Relaxed structures from a DFT study of SiN adsorbed on Al-terminated γ-TiAl(110)

They can include metastable forms and reference structures, such as a clean host or a free molecule. Learned potentials proposed many of the starting structures, and made any amorphous part.

A slab (Al48NSiTi36), relaxed in rev-vdW-DF2 with the first 48 atoms held:
86
Lattice="12.1905 0 0 -4.0635 11.2331 0 0 0 22.5" pbc="T T F"
Al 0 1.404 6
Al 4.064 1.404 6
Al 8.127 1.404 6
Al 0 4.212 6
Al 4.064 4.212 6
Al 8.127 4.212 6
Al 0 7.021 6
Al 4.064 7.021 6
Al 8.127 7.021 6
Al 0 9.829 6
Al 4.064 9.829 6
Al 8.127 9.829 6
Ti 2.032 0 7.404
Ti 6.095 0 7.404
Ti 10.159 0 7.404
Ti 2.032 2.808 7.404
Ti 6.095 2.808 7.404
Ti 10.159 2.808 7.404
Ti -2.032 5.617 7.404
Ti 2.032 5.617 7.404
Ti 6.095 5.617 7.404
Ti -2.032 8.425 7.404
Ti 2.032 8.425 7.404
Ti 6.095 8.425 7.404
Al 0 1.404 8.808
Al 4.064 1.404 8.808
Al 8.127 1.404 8.808
Al 0 4.212 8.808
Al 4.064 4.212 8.808
Al 8.127 4.212 8.808
Al 0 7.021 8.808
Al 4.064 7.021 8.808
Al 8.127 7.021 8.808
Al 0 9.829 8.808
Al 4.064 9.829 8.808
Al 8.127 9.829 8.808
Ti 2.032 0 10.212
Ti 6.095 0 10.212
Ti 10.159 0 10.212
Ti 2.032 2.808 10.212
Ti 6.095 2.808 10.212
Ti 10.159 2.808 10.212
Ti -2.032 5.617 10.212
Ti 2.032 5.617 10.212
Ti 6.095 5.617 10.212
Ti -2.032 8.425 10.212
Ti 2.032 8.425 10.212
Ti 6.095 8.425 10.212
Al -0.002 1.406 11.626
Al 4.061 1.402 11.641
Al 8.13 1.407 11.64
Al 0.013 4.222 11.634
Al 4.053 4.206 11.641
Al -0.014 7.016 11.612
Al 4.081 7.009 11.613
Al 8.123 9.806 11.639
Al -0.024 9.855 11.63
Al 4.09 9.852 11.627
Al 8.125 4.227 11.655
Al 8.124 7.006 11.662
Ti 2.036 8.483 12.81
Ti 2.009 2.815 13.042
Ti 10.172 2.829 13.041
Ti -2.081 11.221 13.047
Ti 6.128 11.226 13.045
Ti 6.108 2.794 13.062
Ti -1.949 5.63 13.102
Ti 6.009 5.613 13.105
Ti 2.035 5.684 13.087
Ti -2.004 8.401 13.074
Ti 6.062 8.398 13.074
Ti 2.046 11.189 13.105
Al -0.001 1.397 14.365
Al 4.021 1.393 14.359
Al 8.168 1.414 14.371
Al 0.011 4.191 14.37
Al 4.054 4.166 14.367
Al 8.129 4.233 14.355
Al 8.123 6.999 14.358
Al 8.121 9.793 14.363
Al 4.043 7.045 14.485
Al 0.025 7.053 14.484
N 2.034 7.269 14.52
Al -0.126 9.86 14.454
Al 4.194 9.857 14.462
Si 2.032 8.931 15.433

A slab (Al48NSiTi36), relaxed in rev-vdW-DF2 with the first 48 atoms held:
86
Lattice="12.1905 0 0 -4.0635 11.2331 0 0 0 22.5" pbc="T T F"
Al 0 1.404 6
Al 4.064 1.404 6
Al 8.127 1.404 6
Al 0 4.212 6
Al 4.064 4.212 6
Al 8.127 4.212 6
Al 0 7.021 6
Al 4.064 7.021 6
Al 8.127 7.021 6
Al 0 9.829 6
Al 4.064 9.829 6
Al 8.127 9.829 6
Ti 2.032 0 7.404
Ti 6.095 0 7.404
Ti 10.159 0 7.404
Ti 2.032 2.808 7.404
Ti 6.095 2.808 7.404
Ti 10.159 2.808 7.404
Ti -2.032 5.617 7.404
Ti 2.032 5.617 7.404
Ti 6.095 5.617 7.404
Ti -2.032 8.425 7.404
Ti 2.032 8.425 7.404
Ti 6.095 8.425 7.404
Al 0 1.404 8.808
Al 4.064 1.404 8.808
Al 8.127 1.404 8.808
Al 0 4.212 8.808
Al 4.064 4.212 8.808
Al 8.127 4.212 8.808
Al 0 7.021 8.808
Al 4.064 7.021 8.808
Al 8.127 7.021 8.808
Al 0 9.829 8.808
Al 4.064 9.829 8.808
Al 8.127 9.829 8.808
Ti 2.032 0 10.212
Ti 6.095 0 10.212
Ti 10.159 0 10.212
Ti 2.032 2.808 10.212
Ti 6.095 2.808 10.212
Ti 10.159 2.808 10.212
Ti -2.032 5.617 10.212
Ti 2.032 5.617 10.212
Ti 6.095 5.617 10.212
Ti -2.032 8.425 10.212
Ti 2.032 8.425 10.212
Ti 6.095 8.425 10.212
Al -0.004 1.416 11.62
Al 4.055 1.396 11.635
Al 8.123 1.396 11.636
Al -0.004 4.231 11.634
Al 4.064 4.211 11.636
Al 8.117 4.199 11.622
Al 4.081 7.002 11.62
Al 8.127 7.033 11.648
Al 4.079 9.85 11.621
Al 8.13 9.816 11.65
Al -0.008 7.032 11.669
Al -0.012 9.814 11.665
Ti 1.99 0.026 12.996
Ti 2.019 2.828 13.034
Ti 6.08 2.786 13.044
Ti 10.152 2.81 13.029
Ti 6.122 5.603 13.049
Ti 10.102 5.595 13.005
Ti 2.169 8.424 12.99
Ti 6.062 8.428 13.034
Ti 10.196 0.005 13.054
Ti 2.033 5.641 13.07
Ti 2.007 11.209 13.068
Ti -2.048 8.422 13.197
Al 8.131 1.39 14.347
Al -0.01 1.435 14.365
Al 4.013 1.411 14.366
Al -0.038 4.223 14.364
Al 4.068 4.21 14.356
Al 8.106 4.175 14.36
Al 0.131 6.959 14.444
Al 4.092 7.009 14.367
Al 8.036 6.976 14.438
Al 4.088 9.845 14.363
Al 0.122 9.885 14.444
Al 8.05 9.872 14.44
N -0.907 8.419 15.011
Si -2.522 8.414 15.799
